Relaxed structures: β-Al0.25Ga1.75O3/β-Ga2O3 on β-Al0.5In0.25Ga1.25O3(010)

Each layer is strained to the substrate's lattice, and an alloy is one ordered cell. In a superlattice, the layers' middles were held while the interfaces relaxed.

A superlattice of the two layers (Al4Ga52O84), relaxed in r2SCAN:
140
Lattice="5.814 0 0 -2.8527 11.9893 0 0 0 21.1109" pbc="T T T"
Al 2.992 4.093 0.01
O 4.312 0.053 1.494
Ga 1.402 1.925 1.493
O 1.633 3.936 1.496
O 4.159 4.062 1.503
Ga -0.001 4.878 1.495
Ga 2.931 7.024 1.495
O -1.278 7.93 1.496
O 1.364 8.06 1.496
Ga 1.582 10.085 1.495
O -1.337 11.969 1.493
Ga 4.374 1.108 2.997
O 0.176 1.994 2.997
O 2.812 2.149 2.997
Al 2.998 4.093 3.004
O 0.067 5.929 3
O 2.877 5.965 2.998
Ga -0.052 7.872 2.999
O 0.173 9.9 3
O 2.8 10.041 2.999
Ga -1.399 10.917 2.999
O 4.315 0.056 4.502
Ga 1.403 1.933 4.502
O 1.638 3.936 4.502
O 4.163 4.054 4.502
Ga 0.001 4.871 4.502
Ga 2.931 7.023 4.502
O -1.278 7.929 4.502
O 1.364 8.056 4.502
Ga 1.58 10.084 4.502
O -1.337 11.977 4.502
Ga 4.375 1.112 6.003
O 0.174 2.001 6.003
O 2.812 2.149 6.003
Al 3 4.093 6.003
O 0.067 5.929 6.003
O 2.88 5.963 6.003
Ga -0.051 7.87 6.003
O 0.173 9.901 6.003
O 2.801 10.039 6.003
Ga -1.399 10.918 6.003
O 4.314 0.055 7.504
Ga 1.403 1.926 7.506
O 1.636 3.937 7.503
O 4.162 4.058 7.498
Ga 0 4.875 7.505
Ga 2.931 7.025 7.504
O -1.278 7.932 7.504
O 1.364 8.06 7.504
Ga 1.581 10.086 7.505
O -1.338 11.972 7.507
Ga 4.37 1.106 9.01
O 0.174 1.982 9.006
O 2.81 2.142 9.003
Al 2.993 4.091 8.988
O 0.072 5.943 9
O 2.88 5.97 9.011
Ga -0.05 7.882 9.005
O 0.173 9.904 9.006
O 2.8 10.037 9.01
Ga -1.401 10.915 9.01
O 4.315 0.048 10.513
Ga 1.39 1.918 10.515
O 1.62 3.924 10.466
O 4.192 4.046 10.451
Ga 0.011 4.892 10.503
Ga 2.936 7.047 10.503
O -1.27 7.941 10.512
O 1.362 8.067 10.511
Ga 1.581 10.085 10.515
O -1.343 11.963 10.518
Ga 4.372 1.086 12.026
O 0.165 1.978 12.023
O 2.79 2.089 12.021
Ga 3.017 4.092 12.004
O 0.069 5.939 12.017
O 2.885 6.028 12.029
Ga -0.048 7.886 12.02
O 0.174 9.905 12.022
O 2.798 10.033 12.026
Ga -1.403 10.912 12.026
O 4.313 0.041 13.536
Ga 1.381 1.91 13.538
O 1.603 3.912 13.534
O 4.222 4.029 13.531
Ga 0.021 4.91 13.538
Ga 2.941 7.073 13.537
O -1.26 7.953 13.536
O 1.36 8.074 13.535
Ga 1.581 10.085 13.537
O -1.35 11.954 13.539
Ga 4.367 1.08 15.051
O 0.165 1.961 15.051
O 2.786 2.082 15.051
Ga 3.008 4.092 15.051
O 0.075 5.954 15.051
O 2.886 6.035 15.051
Ga -0.047 7.898 15.051
O 0.175 9.908 15.051
O 2.796 10.028 15.051
Ga -1.406 10.909 15.051
O 4.313 0.04 16.566
Ga 1.379 1.903 16.566
O 1.601 3.913 16.566
O 4.222 4.034 16.566
Ga 0.021 4.915 16.566
Ga 2.94 7.075 16.566
O -1.261 7.956 16.566
O 1.36 8.076 16.566
Ga 1.582 10.086 16.566
O -1.351 11.949 16.566
Ga 4.37 1.083 18.078
O 0.165 1.974 18.081
O 2.789 2.089 18.082
Ga 3.016 4.093 18.096
O 0.067 5.94 18.089
O 2.884 6.029 18.075
Ga -0.049 7.888 18.084
O 0.174 9.904 18.083
O 2.796 10.034 18.079
Ga -1.403 10.91 18.081
O 4.311 0.047 19.594
Ga 1.388 1.918 19.592
O 1.615 3.922 19.64
Ga 0.009 4.894 19.604
Ga 2.936 7.049 19.603
O -1.269 7.941 19.595
O 1.362 8.066 19.594
Ga 1.581 10.085 19.591
O -1.344 11.961 19.59
O 4.189 4.046 19.653
Ga 4.369 1.103 21.098
O 0.174 1.976 21.102
O 2.809 2.14 21.105
O 0.071 5.944 21.109
O 2.879 5.972 21.096
Ga -0.051 7.883 21.105
O 0.173 9.902 21.103
O 2.798 10.035 21.098
Ga -1.402 10.915 21.099
